Zr2OF5 (I4/mmm)

Zr2OF5 was modelled from Ti2OF5 (Imm2; itself a constructed crystal) by replacing Ti by Zr.

r2SCAN: meta-GGA DFT (VASP), gave the structure
PBEsol: plane-wave DFT (GPAW), relaxed for itself
SevenNet-l3i5: machine-learned potential, relaxed for itself
BEEF-vdW: plane-wave DFT (VASP), relaxed for itself

Computing times, on virtual CPUs of a shared Intel Xeon server
Method | k-points | One run
r2SCAN (VASP) | 10×10×10 | not given
PBEsol (GPAW) | 10×10×10 | 5.4 min on 8 CPUs
BEEF-vdW (VASP) | 10×10×10 | not given
LAK (VASP) | 10×10×10 | not given
SevenNet-l3i5 | n/a | under 1 s on 1 CPU
One run is the wall time to compute the 8-atom cell from scratch, at fixed geometry with those k-points, plus any analysis of its bands, orbitals and charges, which differs between methods.

Optical values are for the mean permittivity over polarisations, from direct transitions, broadened by 0.1 eV or more, and lack excitons, local fields and phonons. They have a k-mesh of their own (14×14×14), which can leave them a few per cent off. Free electrons have Gaussian fillings of 0.2 eV here, and an assumed damping of 0.1 eV. In tests on transparent crystals, the index at 589 nm was typically 11% too high in PBEsol and 6% too high in r2SCAN. In tests on known metals, the reflectance of orange or red light was typically 5 points off, but up to 30 in coloured ones such as copper and gold. In tests on known crystals, the index and extinction at 193 nm were typically 0.1 off, and at times 0.6. BEEF-vdW is a GGA with nonlocal correlation for dispersion forces, fitted with surface chemistry in mind. The density of states is a broadened average over interpolated bands, and can be 20% or more from the value at the Fermi level itself.

The crystal is tetragonal (I4/mmm). Its primitive cell in extended XYZ format, in Å:
8
Lattice="-2.9627 4.0983 2.9627 2.9627 -4.0983 2.9627 2.9627 4.0983 -2.9627" pbc="T T T"
O 0 0 0.003
F 0 4.098 0.003
F 1.481 -2.049 1.485
F -1.481 2.049 1.485
F 1.481 2.049 -1.478
F 1.481 2.049 1.485
Zr 0 6.257 0.003
Zr 0 1.939 0.003

Property | r2SCAN | PBEsol | SevenNet-l3i5 | BEEF-vdW
Formation energy (eV/atom) | −3.769 | −3.507 | −3.504 | −3.588
Volume per atom (Å³) | 17.99 | 17.45 | 18.43 | 18.59
Reflectance at 589 nm (%) | 0.7 | 0.4 | n/a | n/a
Refractive index at 589 nm | 1.06 | 1.08 | n/a | n/a
Extinction coefficient at 193 nm | 0.45 | 0.59 | n/a | n/a
Bulk modulus (GPa) | n/a | n/a | 109 | n/a
Density of states at E_F (states/eV per atom) | 0.48 | 0.44 | n/a | 0.53

It has no band gap in r2SCAN, and the states at the Fermi level are mainly Zr d.

At 0 K, SevenNet-l3i5 finds no imaginary vibration in a supercell of 64 atoms.